Relaxed structures: I4/mmm WSi2(001) on Fm-3m PmPo(100)

2 cells of WSi2(001) on 1 of PmPo(100), with [1-10] along [011]; the film is strained by +0.4% and +0.4% in the plane and +0.0% along its normal. The learned potential PET-MAD placed the film on the substrate, for up to three pairs of terminations. DFT then relaxed up to 6 Å on each side of the interface, with the rest of the substrate held and the rest of the film rigid, and the same atoms of each slab alone.

The interface (4 Pm, 4 Po, 12 Si and 6 W atoms), relaxed in r2SCAN+rVV10:
26
Lattice="4.5509 0 0 0 4.5509 0 0 0 38.4" pbc="T T F"
Po 0.013 4.548 7.355
Pm 2.294 2.276 7.959
Pm 0.011 0.002 10.84
Po 2.282 2.277 11.103
Po 0.008 4.545 14.215
Pm 2.283 2.269 14.286
Po 2.299 2.235 17.442
Pm 0.024 4.507 18.662
Si 0.023 2.226 20.76
Si 2.299 4.5 20.76
W 2.299 2.224 22.053
W 0.024 4.499 22.071
Si 0.023 2.223 23.311
Si 2.299 4.499 23.311
Si 2.299 2.222 24.625
Si 0.023 4.498 24.627
W 0.023 2.223 25.933
W 2.299 4.498 25.933
Si 2.3 2.221 27.218
Si 0.024 4.496 27.218
Si 0.027 2.221 28.52
Si 2.302 4.496 28.52
W 2.301 2.223 29.773
W 0.025 4.498 29.773
Si 0.028 2.222 31.038
Si 2.304 4.497 31.038

The strained slab of I4/mmm WSi2(001) alone (12 Si and 6 W atoms), relaxed in r2SCAN+rVV10:
18
Lattice="4.5509 0 0 0 4.5509 0 0 0 24" pbc="T T F"
Si 0.019 2.217 6.905
Si 2.295 4.492 6.906
W 2.294 2.217 8.139
W 0.019 4.493 8.14
Si 0.019 2.217 9.403
Si 2.295 4.493 9.404
Si 2.293 2.218 10.701
Si 0.018 4.493 10.701
W 0.018 2.218 12
W 2.293 4.493 12
Si 2.294 2.216 13.285
Si 0.019 4.492 13.285
Si 0.021 2.216 14.587
Si 2.297 4.492 14.587
W 2.295 2.218 15.839
W 0.02 4.493 15.839
Si 0.023 2.217 17.105
Si 2.298 4.492 17.105
